Relaxed point defects in Ba3MgTiWO9 (P63mc)

Each is one defect in a periodic cell, named by the atoms that it adds and removes. Nearby atoms may have rearranged, and its site needn't be the most stable one. Unless it was free, the lattice is the bulk crystal's, which may come from another functional.

One O vacancy (Ba18Mg6O53Ti6W6), relaxed in r2SCAN:
89
Lattice="-8.7021 -5.0241 0 8.7021 -5.0241 0 0 0 14.1789" pbc="T T T"
Ba -2.871 -5.041 0.012
Ba 2.935 -5.04 0.011
Ba 0.03 -0.021 0.011
Ti -2.861 -8.385 1.471
Ti -5.775 -3.365 1.451
Ti 0.03 -3.378 1.471
Ba 0.031 -6.717 2.047
Ba -2.865 -1.689 2.091
Ba 2.931 -1.699 2.091
O -1.448 -9.179 2.343
O -2.867 -6.755 2.308
O 2.925 -6.76 2.299
O -7.187 -4.177 2.299
O -4.365 -4.179 2.299
O -1.385 -4.188 2.308
O 1.424 -4.205 2.343
O 4.418 -4.175 2.289
O 0.024 -1.738 2.289
Mg -2.875 -5.039 3.476
Mg 2.948 -5.041 3.475
Mg 0.038 -0.033 3.475
O -4.412 -5.907 4.694
O 4.454 -5.886 4.688
Ba -5.737 -3.387 4.739
O -2.892 -3.274 4.694
O 2.93 -3.298 4.726
O -1.48 -0.889 4.726
O 1.523 -0.915 4.688
Ba -2.883 -8.372 4.835
O 0.169 -8.368 4.848
O 1.53 -6.011 4.848
O -1.458 -5.857 4.828
Ba 0.008 -3.366 4.835
W -5.792 -6.701 5.694
W 0.018 -6.709 5.676
W -2.894 -1.681 5.694
O -1.318 -7.491 6.965
O -4.493 -7.438 6.986
O 4.488 -7.444 6.959
O -5.812 -5.189 6.959
O 0.027 -5.161 6.965
O 5.813 -5.207 6.978
O -1.607 -2.438 6.986
O 1.615 -2.431 6.978
Ba -2.873 -5.04 7.112
Ba 2.945 -4.985 7.116
Ba -0.012 -0.058 7.116
Ti 0.01 -6.704 8.44
Ti -2.877 -1.685 8.555
Ti 2.921 -1.69 8.555
Ba -2.854 -8.371 9.159
Ba -5.762 -3.372 9.231
Ba 0.021 -3.392 9.159
O 0.102 -8.363 9.287
O 1.492 -5.955 9.287
O -4.381 -5.892 9.404
O -1.405 -5.887 9.356
O 4.429 -5.887 9.401
O -2.889 -3.308 9.404
O 2.93 -3.318 9.395
O -1.463 -0.878 9.395
O 1.511 -0.892 9.401
Mg 2.926 -5.051 10.527
Mg -8.666 -5.033 10.527
Mg -2.87 -5.042 10.54
O -1.472 -9.172 11.78
O -2.868 -6.782 11.802
O 2.925 -6.787 11.79
Ba 0.028 -6.715 11.817
O -7.164 -4.164 11.79
O -4.387 -4.166 11.801
O -1.362 -4.173 11.802
O 1.406 -4.187 11.78
O 4.445 -4.171 11.816
O 0.033 -1.764 11.816
Ba -2.865 -1.688 11.891
Ba 2.93 -1.699 11.891
W -2.864 -8.386 12.784
W -5.777 -3.363 12.781
W 0.029 -3.375 12.784
O -4.157 -7.637 14.068
O -1.564 -7.64 14.07
O 1.629 -7.639 14.061
O -5.778 -4.864 14.063
O 0.033 -4.873 14.07
O 5.856 -4.862 14.069
O -4.478 -2.613 14.063
O -1.266 -2.629 14.068
O 1.338 -2.641 14.069
